Relaxed structures from a DFT study of As on Si's site next to interstitial H in SiO2 (P3221)

They can include metastable forms and reference structures, such as a clean host or a free molecule. Learned potentials proposed many of the starting structures, and made any amorphous part.

A periodic cell (1 As, 1 H, 96 O and 47 Si atoms, charge +2), relaxed in HSE06:
145
Lattice="-12.2981 4.2602 0 -2.4596 -12.7805 0 7.3788 4.2602 10.8321" pbc="T T T"
Si -6.042 -10.54 0.022
As -13.444 -6.281 0.027
Si -8.484 -6.277 0.005
Si -3.614 -6.269 0.01
Si -1.082 -2.126 0.015
Si -10.98 -2.024 0.017
Si -8.511 2.242 0.019
O -4.557 -10.32 0.638
O -11.903 -6.032 0.582
O -2.147 -6.036 0.626
O -4.657 -1.736 0.638
O -11.96 2.472 0.647
O -7.054 2.499 0.64
O -7.047 -6.019 0.668
O -9.537 -1.765 0.666
O -7.087 -2.537 1.149
O -2.21 -2.377 1.082
O -9.503 -6.78 1.166
O -4.596 -6.786 1.174
O -11.999 -2.515 1.168
O -9.51 1.752 1.188
O -4.588 1.784 1.182
O -2.128 -11.062 1.272
Si -10.92 -6.548 1.85
Si -6.046 -6.526 1.827
Si -1.155 -6.522 1.804
Si -8.526 -2.271 1.815
Si -3.663 -2.226 1.795
Si -10.955 1.98 1.845
Si -6.059 2.007 1.815
Si -3.655 -10.768 1.888
O -11.547 -7.895 2.428
O -1.678 -7.912 2.441
O -4.102 -3.633 2.428
O -6.576 0.624 2.447
O -6.567 -7.909 2.463
O -9.053 -3.645 2.469
O 0.773 -3.642 2.465
O -1.661 0.605 2.477
O -3.54 -9.643 3.004
O -10.926 -5.394 2.955
O -5.958 -5.406 2.982
O -1.101 -5.397 2.954
O -8.436 -1.15 2.969
O -3.558 -1.126 2.961
O 1.372 -1.127 2.966
O -5.999 3.13 2.965
Si -7.518 -8.518 3.614
Si -2.587 -8.497 3.641
Si -9.989 -4.251 3.625
Si -5.029 -4.251 3.603
Si -0.173 -4.265 3.622
Si -7.514 0.003 3.604
Si -2.624 -0.008 3.637
Si -9.987 4.261 3.63
O -8.461 -7.366 4.23
O -5.966 -3.102 4.232
O -1.109 -3.116 4.247
O -8.465 1.136 4.239
O -3.543 1.164 4.231
O -3.525 -7.361 4.273
O -10.935 -3.122 4.268
O 1.4 1.155 4.276
O -1.646 -9.132 4.781
O -9.083 -4.889 4.795
O -4.093 -4.85 4.773
O 0.745 -4.888 4.787
O -6.582 -0.606 4.774
O -1.709 -0.634 4.8
O -9.032 3.638 4.761
O -4.15 3.646 4.796
Si -8.54 -6.274 5.408
Si 1.284 -6.259 5.422
Si -3.592 -6.233 5.423
Si -6.054 -1.991 5.392
Si -1.169 -2.016 5.427
Si -8.533 2.247 5.405
Si -3.615 2.26 5.414
Si 1.313 2.269 5.445
O -9.549 -1.726 6.049
O -7.092 -6.024 6.07
O -2.138 -6.013 6.074
O -4.616 -1.753 6.071
O 0.291 -1.775 6.053
O -7.076 2.475 6.05
O -2.16 2.491 6.052
O 2.762 2.509 6.114
O -7.073 -2.503 6.547
O 0.321 -6.774 6.611
O -4.608 -6.713 6.586
O -2.164 -2.524 6.596
O 2.758 -2.5 6.566
O -4.611 1.726 6.566
O 0.297 1.771 6.587
O -7.072 5.98 6.569
Si -6.076 -6.541 7.203
Si -1.148 -6.53 7.235
Si 1.299 -2.272 7.209
Si -8.525 -2.239 7.163
Si -3.612 -2.243 7.227
Si 3.776 1.931 7.221
Si -6.065 1.978 7.193
Si -1.164 2.003 7.223
O 0.793 -3.663 7.843
O -9.059 -3.63 7.816
O -1.675 -7.911 7.871
O -4.178 -3.604 7.904
O -6.593 0.595 7.852
O -1.673 0.621 7.872
O 3.246 0.565 7.861
O -4.119 4.86 7.855
O 3.87 -5.461 8.405
O -6.034 -5.426 8.399
O -1.074 -5.422 8.405
O 1.361 -1.169 8.386
O -3.546 -1.146 8.404
O 3.918 3.012 8.445
O -5.989 3.08 8.368
O -1.117 3.133 8.373
Si 2.292 -8.518 8.927
Si -5.042 -4.333 9.018
Si -0.114 -4.287 9.017
Si -7.56 0.014 8.98
Si -2.586 -0.011 9.037
Si 2.296 -0.03 9.027
Si -5.034 4.199 9.002
Si -0.169 4.257 9.02
O -6.149 -3.25 9.703
O -1.028 -3.162 9.709
O 3.832 -3.148 9.685
O -3.533 1.104 9.704
O 1.383 1.134 9.655
O -5.986 5.341 9.664
O -1.089 5.418 9.664
O 1.441 -7.489 9.77
H -7.923 -4.425 9.852
O 5.984 3.649 10.027
O 0.87 -4.939 10.126
O -4.153 -4.884 10.225
O -1.651 -0.656 10.182
O -6.573 -0.589 10.195
O 3.236 -0.643 10.188
O -4.119 3.611 10.183
O 0.748 3.625 10.184
Si 1.274 2.245 10.818

The perfect supercell (48 O and 24 Si atoms), relaxed in HSE06:
72
Lattice="0 -8.5203 -5.416 0 8.5203 -5.416 9.8384 0 -5.416" pbc="T T T"
O 8.165 0.625 -13.794
O 6.297 -1.137 -13.286
O 8.757 3.124 -13.286
Si 9.692 -4.26 -12.637
Si 7.233 0 -12.637
Si 9.692 4.26 -12.637
O 8.757 -3.124 -11.989
O 6.297 1.137 -11.989
O 8.757 5.397 -11.989
O 3.246 -0.625 -11.48
O 8.165 -0.625 -11.48
O 5.706 3.635 -11.48
Si 3.762 -2.003 -10.832
Si 8.682 -2.004 -10.832
Si 6.222 2.257 -10.832
Si 8.682 6.517 -10.832
O 7.674 -6.021 -10.184
O 5.214 -1.761 -10.184
O 2.755 2.499 -10.184
O 7.674 2.499 -10.184
O 2.755 -2.499 -9.675
O 7.674 -2.499 -9.675
O 0.295 1.761 -9.675
O 5.214 1.761 -9.675
O 7.674 6.021 -9.675
Si 8.682 -6.517 -9.027
Si 1.303 -2.257 -9.027
Si 6.222 -2.257 -9.027
Si 3.762 2.004 -9.027
Si 8.682 2.004 -9.027
Si 6.222 6.264 -9.027
O 0.786 -3.635 -8.378
O 5.706 -3.635 -8.378
O 3.246 0.625 -8.378
O 8.165 0.625 -8.378
O 5.706 4.885 -8.378
O 3.838 -5.397 -7.87
O 1.378 -1.137 -7.87
O 6.297 -1.137 -7.87
O 3.838 3.124 -7.87
O 8.757 3.124 -7.87
Si 4.773 -4.26 -7.221
Si 2.313 0 -7.221
Si 7.233 0 -7.221
Si 4.773 4.26 -7.221
O 1.378 -7.384 -6.573
O 3.838 -3.124 -6.573
O 1.378 1.137 -6.573
O 6.297 1.137 -6.573
O 3.838 5.397 -6.573
O 0.786 -4.885 -6.064
O 3.246 -0.625 -6.064
O 8.165 -0.625 -6.064
O 0.786 3.635 -6.064
O 5.706 3.635 -6.064
Si 1.303 -6.264 -5.416
Si 3.762 -2.004 -5.416
Si 1.303 2.257 -5.416
Si 6.222 2.257 -5.416
O 0.295 -1.761 -4.767
O 5.214 -1.761 -4.767
O 2.755 2.499 -4.767
O 0.295 6.759 -4.767
O 2.755 -2.499 -4.259
O 0.295 1.761 -4.259
O 5.214 1.761 -4.259
Si 1.303 -2.257 -3.611
Si 3.762 2.004 -3.611
O 0.786 -3.635 -2.962
O 3.246 0.625 -2.962
O 1.378 -1.137 -2.454
Si 2.313 0 -1.805

The perfect supercell (192 O and 96 Si atoms), relaxed in HSE06:
288
Lattice="-12.2981 4.2602 -10.8321 2.4596 12.7805 -10.8321 2.4596 -4.2602 -16.2481" pbc="T T T"
O -6.001 11.644 -34.949
Si -3.616 10.777 -32.496
O -7.083 11.019 -31.849
O -2.164 11.019 -31.849
O -4.623 10.282 -31.339
Si -8.535 6.264 -30.691
Si -6.076 10.524 -30.691
Si -1.157 10.524 -30.691
O -9.052 4.885 -30.043
O -6.593 9.145 -30.043
O -1.674 9.145 -30.043
O -8.461 7.383 -29.533
O -3.542 7.383 -29.533
O -6.001 11.644 -29.533
Si -7.525 8.52 -28.886
Si -2.606 8.52 -28.886
Si -5.066 12.781 -28.886
O -6.001 5.397 -28.238
O -8.461 9.657 -28.238
O -3.542 9.657 -28.238
O 1.378 9.657 -28.238
O -9.052 3.635 -27.728
O -6.593 7.896 -27.728
O -1.673 7.896 -27.728
O -9.052 12.156 -27.728
O -4.133 12.156 -27.728
Si -8.535 2.257 -27.08
Si -6.076 6.517 -27.08
Si -1.157 6.517 -27.08
Si -8.535 10.777 -27.08
Si -3.616 10.777 -27.08
O -7.083 2.499 -26.432
O -9.543 6.759 -26.432
O -4.623 6.759 -26.432
O 0.296 6.759 -26.432
O -7.083 11.019 -26.432
O -2.164 11.019 -26.432
O -9.543 1.762 -25.923
O -7.083 6.022 -25.923
O -2.164 6.022 -25.923
O -4.623 10.282 -25.923
O 0.296 10.282 -25.923
O -7.083 14.542 -25.923
Si -6.076 2.003 -25.275
Si -8.535 6.264 -25.275
Si -3.616 6.264 -25.275
Si 1.303 6.264 -25.275
Si -6.076 10.524 -25.275
Si -1.157 10.524 -25.275
Si -8.535 14.784 -25.275
O -6.593 0.625 -24.627
O -9.052 4.885 -24.627
O -4.133 4.885 -24.627
O 0.786 4.885 -24.627
O -6.593 9.145 -24.627
O -1.674 9.145 -24.627
O 3.246 9.145 -24.627
O -9.052 13.405 -24.627
O -4.133 13.405 -24.627
O -6.001 3.123 -24.117
O -1.082 3.123 -24.117
O -8.461 7.383 -24.117
O -3.542 7.383 -24.117
O 1.378 7.383 -24.117
O -6.001 11.644 -24.117
O -1.082 11.644 -24.117
Si -7.525 0 -23.469
Si -9.985 4.26 -23.469
Si -5.066 4.26 -23.469
Si -0.146 4.26 -23.469
Si -7.525 8.52 -23.469
Si -2.606 8.52 -23.469
Si 2.313 8.52 -23.469
Si -5.066 12.781 -23.469
O -8.461 1.137 -22.822
O -3.542 1.137 -22.822
O -6.001 5.397 -22.822
O -1.082 5.397 -22.822
O 3.837 5.397 -22.822
O -8.461 9.657 -22.822
O -3.542 9.657 -22.822
O 1.378 9.657 -22.822
O -6.001 13.917 -22.822
O -6.593 -0.625 -22.312
O -9.052 3.635 -22.312
O -4.133 3.635 -22.312
O 0.786 3.635 -22.312
O -6.593 7.896 -22.312
O -1.673 7.896 -22.312
O 3.246 7.896 -22.312
O -9.052 12.156 -22.312
O -4.133 12.156 -22.312
Si -8.535 2.257 -21.664
Si -3.616 2.257 -21.664
Si 1.303 2.257 -21.664
Si -6.076 6.517 -21.664
Si -1.157 6.517 -21.664
Si 3.763 6.517 -21.664
Si -8.535 10.777 -21.664
Si -3.616 10.777 -21.664
Si 1.303 10.777 -21.664
Si -6.076 15.037 -21.664
O -7.083 2.499 -21.016
O -2.164 2.499 -21.016
O 2.756 2.499 -21.016
O -9.543 6.759 -21.016
O -4.623 6.759 -21.016
O 0.296 6.759 -21.016
O -7.083 11.019 -21.016
O -2.164 11.019 -21.016
O -9.543 15.279 -21.016
O -9.543 1.762 -20.507
O -4.623 1.762 -20.507
O 0.296 1.762 -20.506
O -7.083 6.022 -20.507
O -2.164 6.022 -20.507
O 2.756 6.022 -20.507
O -9.543 10.282 -20.507
O -4.623 10.282 -20.507
O 0.296 10.282 -20.507
O -7.083 14.542 -20.507
Si -6.076 2.003 -19.859
Si -1.157 2.003 -19.859
Si -8.535 6.264 -19.859
Si -3.616 6.264 -19.859
Si 1.303 6.264 -19.859
Si -6.076 10.524 -19.859
Si -1.157 10.524 -19.859
Si -8.535 14.784 -19.859
O -6.593 0.625 -19.211
O -1.674 0.625 -19.211
O -9.052 4.885 -19.211
O -4.133 4.885 -19.211
O 0.786 4.885 -19.211
O -6.593 9.145 -19.211
O -1.674 9.145 -19.211
O 3.246 9.145 -19.211
O -9.052 13.405 -19.211
O -4.133 13.405 -19.211
O -3.542 -1.137 -18.701
O 1.378 -1.137 -18.701
O -10.921 3.123 -18.701
O -6.001 3.123 -18.701
O -1.082 3.123 -18.701
O -8.461 7.383 -18.701
O -3.542 7.383 -18.701
O 1.378 7.383 -18.701
O -6.001 11.644 -18.701
O -1.082 11.644 -18.701
Si -2.606 0 -18.053
Si 2.313 0 -18.053
Si -9.985 4.26 -18.053
Si -5.066 4.26 -18.053
Si -0.146 4.26 -18.053
Si -7.525 8.52 -18.053
Si -2.606 8.52 -18.053
Si 2.313 8.52 -18.053
Si -9.985 12.781 -18.053
Si -5.066 12.781 -18.053
O -8.461 1.137 -17.406
O -3.542 1.137 -17.406
O 1.378 1.137 -17.406
O -10.92 5.397 -17.406
O -6.001 5.397 -17.406
O -1.082 5.397 -17.406
O -8.461 9.657 -17.406
O -3.542 9.657 -17.406
O 1.378 9.657 -17.406
O -6.001 13.917 -17.406
O -1.673 -0.625 -16.896
O -9.052 3.635 -16.896
O -4.133 3.635 -16.896
O 0.786 3.635 -16.896
O -6.593 7.896 -16.896
O -1.673 7.896 -16.896
O -9.052 12.156 -16.896
O -4.133 12.156 -16.896
O 0.786 12.156 -16.896
Si -1.157 -2.003 -16.248
Si -8.535 2.257 -16.248
Si -3.616 2.257 -16.248
Si 1.303 2.257 -16.248
Si -10.995 6.517 -16.248
Si -6.076 6.517 -16.248
Si -1.157 6.517 -16.248
Si -8.535 10.777 -16.248
Si -3.616 10.777 -16.248
Si 1.303 10.777 -16.248
O 0.296 -1.762 -15.6
O -7.083 2.499 -15.6
O -2.164 2.499 -15.6
O -9.543 6.759 -15.6
O -4.623 6.759 -15.6
O 0.296 6.759 -15.6
O -7.083 11.019 -15.6
O -2.164 11.019 -15.6
O 2.756 11.019 -15.6
O -4.623 1.762 -15.09
O 0.296 1.762 -15.09
O -7.083 6.022 -15.09
O -2.164 6.022 -15.09
O 2.756 6.022 -15.09
O -9.543 10.282 -15.09
O -4.623 10.282 -15.09
O 0.296 10.282 -15.09
Si 1.303 -2.257 -14.443
Si -6.076 2.003 -14.443
Si -1.157 2.003 -14.443
Si -8.535 6.264 -14.443
Si -3.616 6.264 -14.443
Si 1.303 6.264 -14.443
Si -6.076 10.524 -14.443
Si -1.157 10.524 -14.443
O -1.674 0.625 -13.795
O -9.052 4.885 -13.795
O -4.133 4.885 -13.795
O 0.786 4.885 -13.795
O -6.593 9.145 -13.795
O -1.674 9.145 -13.795
O 1.378 -1.137 -13.285
O -10.921 3.123 -13.285
O -6.001 3.123 -13.285
O -1.082 3.123 -13.285
O -8.461 7.383 -13.285
O -3.542 7.383 -13.285
O 1.378 7.383 -13.285
O -1.082 11.644 -13.285
Si -2.606 0 -12.637
Si -9.985 4.26 -12.637
Si -5.066 4.26 -12.637
Si -0.146 4.26 -12.637
Si -7.525 8.52 -12.637
Si -2.606 8.52 -12.637
Si 2.313 8.52 -12.637
Si -0.146 12.781 -12.637
O -3.542 1.137 -11.989
O 1.378 1.137 -11.989
O -10.92 5.397 -11.989
O -6.001 5.397 -11.989
O -1.082 5.397 -11.989
O -3.542 9.657 -11.989
O 1.378 9.657 -11.989
O -1.673 -0.625 -11.48
O -9.052 3.635 -11.48
O -4.133 3.635 -11.48
O 0.786 3.635 -11.48
O -6.593 7.896 -11.48
O -1.673 7.896 -11.48
O 0.786 12.156 -11.48
Si -3.616 2.257 -10.832
Si 1.303 2.257 -10.832
Si -6.076 6.517 -10.832
Si -1.157 6.517 -10.832
Si 1.303 10.777 -10.832
O 0.296 -1.762 -10.184
O -7.083 2.499 -10.184
O -2.164 2.499 -10.184
O -4.623 6.759 -10.184
O 0.296 6.759 -10.184
O -4.623 1.762 -9.674
O 0.296 1.762 -9.674
O -7.083 6.022 -9.674
O -2.164 6.022 -9.674
O 0.296 10.282 -9.674
Si 1.303 -2.257 -9.027
Si -6.076 2.003 -9.027
Si -1.157 2.003 -9.027
Si -3.616 6.264 -9.027
Si 1.303 6.264 -9.027
O -1.674 0.625 -8.379
O -4.133 4.885 -8.379
O 0.786 4.885 -8.379
O -6.001 3.123 -7.869
O -1.082 3.123 -7.869
O 1.378 7.383 -7.869
Si -2.606 0 -7.221
Si -5.066 4.26 -7.221
Si -0.146 4.26 -7.221
O -3.542 1.137 -6.573
O -1.082 5.397 -6.573
O -4.133 3.635 -6.064
O 0.786 3.635 -6.064
Si -3.616 2.257 -5.416
O -2.164 2.499 -4.768
O -4.623 1.762 -4.258
O 0.296 1.762 -4.258
Si -1.157 2.003 -3.611
O -1.674 0.625 -2.963

A periodic cell (1 As, 1 H, 96 O and 47 Si atoms, charge +1, net moment 1 μB), relaxed in HSE06:
145
Lattice="-12.2981 4.2602 0 -2.4596 -12.7805 0 7.3788 4.2602 10.8321" pbc="T T T"
Si -8.503 -6.246 0.015
Si -3.621 -6.22 0.009
Si -10.983 -1.999 0.001
Si -6.085 -1.995 0.01
H -1.704 -8.767 0.263
As -13.266 -7.4 0.497
O -7.034 -6.015 0.617
O -2.157 -5.976 0.644
O -4.623 -1.774 0.648
O -4.737 -10.255 0.703
O -9.542 -1.749 0.669
O -7.126 2.505 0.654
O -12.022 2.567 0.676
O -11.984 -6.308 0.775
O -2.3 -10.867 1.124
O -12.002 -2.507 1.146
O -9.581 1.731 1.116
O -4.692 1.678 1.119
O -9.443 -6.751 1.237
O -4.595 -6.73 1.19
O -7.083 -2.471 1.183
O -2.168 -2.518 1.151
Si -6.061 -6.504 1.812
Si -1.153 -6.504 1.789
Si -3.623 -2.279 1.806
Si -8.539 -2.247 1.828
Si -11.007 1.996 1.807
Si -6.114 1.978 1.801
Si -3.766 -10.751 1.861
Si -10.849 -6.598 1.963
O -1.702 -7.928 2.345
O -6.59 -7.885 2.449
O -4.137 -3.653 2.465
O -9.05 -3.636 2.464
O 0.751 -3.622 2.457
O -6.661 0.621 2.458
O -1.698 0.612 2.476
O -11.334 -7.978 2.628
O 1.425 -1.101 2.924
O -5.986 3.107 2.938
O -3.585 -9.642 2.996
O -10.906 -5.384 2.999
O -6.024 -5.386 2.975
O -1.059 -5.442 2.995
O -3.544 -1.165 2.972
O -8.494 -1.146 3.007
Si -7.525 -8.531 3.593
Si -2.596 -8.503 3.571
Si -5.082 -4.255 3.627
Si -0.143 -4.279 3.633
Si -9.952 -4.242 3.649
Si -7.559 -0.002 3.642
Si -2.627 -0.035 3.643
Si -9.95 4.226 3.703
O -8.5 -7.415 4.228
O -3.494 -7.33 4.185
O 1.407 1.168 4.206
O -1.089 -3.154 4.282
O -10.876 -3.117 4.321
O -6.004 -3.106 4.275
O -8.489 1.139 4.296
O -3.554 1.112 4.279
O -1.648 -9.126 4.713
O -9.016 -4.902 4.777
O -4.164 -4.882 4.798
O 0.828 -4.874 4.77
O -6.6 -0.609 4.784
O -1.658 -0.648 4.773
O -4.134 3.625 4.752
O -9.155 3.591 4.927
Si -8.54 -6.306 5.4
Si -3.602 -6.267 5.389
Si -6.069 -1.983 5.43
Si -1.137 -2.023 5.431
Si -3.627 2.251 5.424
Si 1.313 2.278 5.387
Si 1.34 -6.236 5.461
Si -8.554 2.211 5.499
O -7.067 -6.118 6.014
O 2.76 2.506 6.048
O -2.162 -6.02 6.055
O 0.327 -1.79 6.058
O -9.518 -1.719 6.132
O -4.602 -1.733 6.055
O -7.09 2.523 6.077
O -2.173 2.484 6.067
O -4.599 -6.862 6.512
O 0.292 1.766 6.52
O 0.308 -6.71 6.605
O -7.051 -2.474 6.612
O -2.145 -2.498 6.596
O -4.633 1.774 6.586
O -7.09 5.998 6.562
O 2.768 -2.579 6.664
Si -6.056 -6.638 7.147
Si -1.162 -6.507 7.223
Si -3.603 -2.227 7.214
Si -6.086 2.008 7.23
Si -1.148 1.988 7.208
Si 3.759 2.002 7.213
Si 1.299 -2.278 7.256
Si -8.5 -2.231 7.277
O -4.146 -3.624 7.832
O -6.643 0.623 7.818
O -4.126 4.796 7.837
O -1.655 -7.903 7.854
O -9.015 -3.632 7.884
O 0.735 -3.638 7.9
O -1.641 0.606 7.873
O 3.22 0.641 7.874
O -5.959 -5.502 8.296
O -1.152 -5.389 8.388
O -3.524 -1.139 8.393
O 1.365 -1.135 8.39
O -6.018 3.1 8.419
O -1.057 3.106 8.366
O 3.856 3.129 8.362
O 3.893 -5.418 8.477
Si -5.041 -4.366 8.911
Si 2.322 -8.513 9.017
Si -0.211 -4.259 9.042
Si -2.589 0.005 9.033
Si 2.289 0.016 9.034
Si -5.06 4.238 9.03
Si -0.128 4.248 9.007
Si -7.509 0.054 9.053
O 1.381 -7.372 9.649
O -6.069 -3.27 9.642
O -1.08 5.396 9.632
O -1.136 -3.115 9.698
O 3.813 -3.088 9.688
O 1.344 1.148 9.679
O -3.512 1.16 9.662
O -5.953 5.422 9.663
O -4.174 -4.904 10.17
O 0.7 -4.899 10.206
O -1.691 -0.619 10.224
O 3.229 -0.585 10.2
O -6.449 -0.436 10.173
O -4.127 3.647 10.203
O 5.698 3.647 10.198
O 0.787 3.65 10.191
Si 1.226 -6.283 10.819
Si 6.209 2.259 10.831
Si -1.169 6.476 10.813

A periodic cell (1 As, 1 H, 96 O and 47 Si atoms), relaxed in HSE06:
145
Lattice="-12.2981 4.2602 0 -2.4596 -12.7805 0 7.3788 4.2602 10.8321" pbc="T T T"
Si -6.061 -10.552 0.03
Si -8.562 -6.273 0.041
Si -6.065 -2.036 0.004
Si -8.552 2.295 0.031
O -4.593 -10.324 0.639
O -9.465 -1.793 0.611
O -4.609 -1.798 0.642
O -11.99 2.435 0.61
O -7.111 -6.034 0.686
O -2.156 -6.029 0.65
O -7.099 2.591 0.661
O -2.079 -11.071 1.057
O -4.63 -6.752 1.125
O -2.166 -2.561 1.067
O -9.616 -6.679 1.187
O -12.034 -5.525 1.162
O -7.042 -2.55 1.18
O -11.937 -2.371 1.166
O -9.528 1.768 1.204
O -4.633 1.828 1.201
Si -3.508 -10.789 1.743
Si -6.063 -6.51 1.811
Si -1.109 -6.49 1.788
Si -8.498 -2.271 1.808
Si -3.583 -2.275 1.788
Si -10.996 2.013 1.815
Si -6.097 2.08 1.819
Si -10.965 -6.381 2.018
O -1.49 -7.915 2.414
O -6.555 -7.888 2.482
O -11.55 -7.812 2.481
O -9.036 -3.626 2.492
O -4.076 -3.623 2.513
O 0.782 -3.606 2.495
O -1.565 0.638 2.463
O -6.617 0.696 2.452
O -3.423 -9.64 2.87
O -5.978 -5.373 2.949
O -8.438 -1.124 2.938
O -3.461 -1.106 2.886
O 1.346 -1.084 2.927
O -1.092 -5.375 2.959
O -6.039 3.203 2.975
O -10.693 -5.482 3.321
Si -2.49 -8.509 3.516
Si -7.525 -8.477 3.628
Si -5.054 -4.251 3.636
Si -0.171 -4.241 3.63
Si -7.531 0.029 3.598
Si -2.557 0.03 3.579
Si -10.018 4.293 3.614
Si -9.836 -4.204 3.768
O -3.392 -7.277 4.013
O -3.514 1.168 4.199
O -8.411 -7.294 4.269
O -5.991 -3.106 4.264
O -1.123 -3.11 4.268
O -8.493 1.132 4.263
O 1.339 1.146 4.295
O -10.788 -3.065 4.378
O -6.585 -0.6 4.741
O -1.67 -9.113 4.768
O -4.19 -4.922 4.825
O 0.742 -4.858 4.805
O -1.715 -0.618 4.793
O -9.086 3.63 4.755
O -4.172 3.631 4.787
O -8.823 -4.742 4.902
Si -3.608 -6.348 5.301
Si -6.12 -1.984 5.417
Si -1.221 -2.006 5.44
Si -3.65 2.238 5.4
Si -8.587 2.251 5.419
Si 1.278 2.285 5.434
Si -8.47 -6.211 5.465
Si 1.295 -6.194 5.503
O -2.245 -6.068 6.106
O 0.217 -1.752 6.112
O -4.693 -1.746 6.119
O -7.146 2.482 6.103
O -2.219 2.487 6.091
O 2.727 2.512 6.091
O -4.643 -7.165 6.227
O -7.028 -6.074 6.158
O -9.614 -1.589 6.238
O -7.18 -2.472 6.521
O -4.685 1.689 6.511
O 0.245 -6.745 6.595
O -2.246 -2.533 6.573
O 2.681 -2.511 6.55
O 0.261 1.815 6.59
O -7.092 6.07 6.553
Si -5.967 -6.858 7.073
Si -1.208 -6.532 7.248
Si 1.251 -2.262 7.238
Si -6.116 1.921 7.21
Si -1.193 2.024 7.241
Si 3.751 1.988 7.214
Si -3.684 -2.278 7.254
Si -8.567 -2.226 7.289
O -4.177 4.594 7.676
O 3.135 -7.879 7.846
O -6.63 0.527 7.832
O 3.251 0.589 7.836
O -1.68 -7.92 7.908
O -4.249 -3.633 7.912
O 0.719 -3.631 7.89
O -1.683 0.626 7.871
O -5.522 -5.956 8.306
O -1.141 -5.402 8.398
O -3.547 -1.162 8.413
O 1.377 -1.153 8.401
O -6.015 2.97 8.438
O -1.123 3.139 8.409
O 3.813 3.064 8.417
O 3.917 -5.493 8.547
Si -5.132 -4.532 8.908
Si 2.283 -8.563 9.027
Si -2.595 -0.019 9.03
Si 2.324 -0.01 9.016
Si -5.04 4.137 8.96
Si -0.179 -4.289 9.055
Si -7.505 0.006 9.09
Si -0.157 4.25 9.07
O -6.548 -3.786 9.157
H -7.288 -4.294 9.511
O 3.826 -3.083 9.63
O -5.923 5.334 9.585
O -3.536 1.101 9.697
O 1.388 1.133 9.653
O -1.044 5.412 9.735
O 1.361 -7.493 9.783
O -1.108 -3.188 9.77
O 0.816 -4.946 10.14
O -4.035 3.629 10.111
O 5.81 3.566 10.075
O -4.246 -4.865 10.227
O -1.639 -0.646 10.161
O 3.267 -0.599 10.185
O 0.772 3.604 10.216
O -6.564 -0.412 10.339
Si 3.774 -1.992 10.819
As -5.748 -1.927 10.775
Si 6.253 2.163 10.768
Si -3.551 2.265 10.813

A periodic cell (1 As, 1 H, 96 O and 47 Si atoms), relaxed in HSE06:
145
Lattice="-12.2981 4.2602 0 -2.4596 -12.7805 0 7.3788 4.2602 10.8321" pbc="T T T"
Si -6.179 -10.522 0.01
Si -8.547 -6.232 0.007
Si -3.611 -6.231 0.008
Si -6.087 -1.984 0.015
As -13.34 -7.55 0.599
O -7.069 -6.01 0.601
O -9.539 -1.763 0.634
O -7.126 2.525 0.621
O -2.172 -5.978 0.685
O -4.633 -1.749 0.657
O -12.055 2.453 0.706
O -4.849 -10.127 0.798
O -12.094 -6.276 0.819
O -2.409 -10.786 0.867
O -2.202 -2.579 1.122
O -11.989 -2.503 1.146
O -4.737 1.632 1.088
O -9.571 1.789 1.092
O -4.625 -6.751 1.153
O -9.505 -6.695 1.218
O -7.088 -2.449 1.191
Si -3.721 -10.694 1.781
Si -6.084 -6.506 1.782
Si -1.142 -6.521 1.8
Si -3.627 -2.276 1.801
Si -8.556 -2.242 1.816
Si -10.984 1.992 1.823
Si -6.143 1.977 1.775
Si -10.938 -6.548 1.928
O -6.628 -7.878 2.419
O -6.717 0.629 2.429
O -1.662 0.645 2.392
O -1.65 -7.892 2.46
O -9.054 -3.631 2.456
O -4.167 -3.634 2.465
O -11.443 0.608 2.493
O -11.303 -7.948 2.658
O -6.032 -5.39 2.948
O -3.488 -1.154 2.948
O -5.989 3.091 2.926
O -3.513 -9.675 3.004
O -10.924 -5.358 3.012
O -1.019 -5.415 2.975
O -8.539 -1.136 2.993
O 1.441 -1.14 2.974
Si -7.533 -8.539 3.575
Si -2.583 -8.514 3.607
Si -5.099 -4.263 3.618
Si -0.095 -4.281 3.637
Si -9.948 -4.244 3.648
Si -7.596 0.006 3.623
Si -2.556 -0.003 3.572
Si -9.942 4.24 3.687
O -8.497 -7.438 4.248
O -3.543 -7.378 4.218
O -3.499 1.12 4.234
O 1.405 1.179 4.196
O -6.021 -3.124 4.282
O -1.037 -3.135 4.264
O -8.51 1.147 4.298
O -10.823 -3.101 4.359
O -6.619 -0.615 4.741
O -1.583 -0.614 4.705
O -4.109 3.624 4.711
O -1.657 -9.12 4.784
O -8.992 -4.912 4.757
O -4.163 -4.898 4.768
O 0.835 -4.875 4.812
O -9.164 3.616 4.937
Si -8.525 -6.309 5.397
Si -3.608 -6.275 5.385
Si -6.075 -1.972 5.41
Si -1.105 -1.989 5.397
Si -3.595 2.253 5.376
Si 1.32 2.267 5.394
Si 1.363 -6.23 5.502
Si -8.558 2.234 5.488
O -7.049 -6.113 6.001
O -2.144 -6.037 6.007
O -4.605 -1.692 6.009
O -2.153 2.498 6.045
O -7.078 2.559 6.024
O 0.341 -1.77 6.07
O 2.768 2.489 6.06
O -9.516 -1.689 6.21
O -2.147 -2.437 6.543
O 0.306 1.732 6.528
O -4.62 1.769 6.521
O -4.583 -6.809 6.555
O 0.315 -6.721 6.625
O -7.042 -2.451 6.605
O -7.071 6.019 6.574
O 2.782 -2.562 6.669
Si -6.048 -6.577 7.171
Si -1.168 -6.5 7.203
Si -3.61 -2.207 7.168
Si -6.072 2.02 7.164
Si -1.139 1.986 7.188
Si 3.778 2.021 7.227
Si 1.313 -2.262 7.264
Si -8.463 -2.213 7.324
O -6.668 0.641 7.722
O -4.149 -3.608 7.754
O -1.662 0.609 7.838
O -1.667 -7.883 7.856
O -8.969 -3.623 7.917
O 0.737 -3.612 7.918
O 3.254 0.665 7.914
O -4.104 4.843 7.851
O -5.989 -5.419 8.29
O -1.18 -5.35 8.335
O -3.546 -1.126 8.365
O 1.389 -1.114 8.392
O -5.981 3.099 8.362
O -1.046 3.096 8.351
O 3.868 3.171 8.355
O 3.977 -5.419 8.535
Si -5.049 -4.273 8.903
Si 2.356 -8.503 9.039
Si -0.246 -4.24 9.029
Si -2.6 0.012 9.004
Si -7.451 0.108 9.037
Si -5.052 4.241 9.008
Si -0.135 4.248 9.001
Si 2.311 0.026 9.055
O 3.834 -3.042 9.636
O -3.53 1.158 9.639
O -5.982 5.393 9.638
O -1.099 5.363 9.643
O 1.444 -7.346 9.679
O -5.966 -3.163 9.654
O -1.172 -3.096 9.681
O 1.35 1.148 9.696
O -4.102 -4.906 10.056
O 0.625 -4.909 10.2
H -5.681 -0.755 10.185
O -1.691 -0.598 10.188
O 3.237 -0.577 10.226
O -6.398 -0.122 10.22
O -4.132 3.641 10.185
O 0.793 3.65 10.175
O 5.705 3.609 10.21
Si 6.197 2.208 10.83
Si -3.614 2.256 10.819
Si -1.171 6.508 10.768
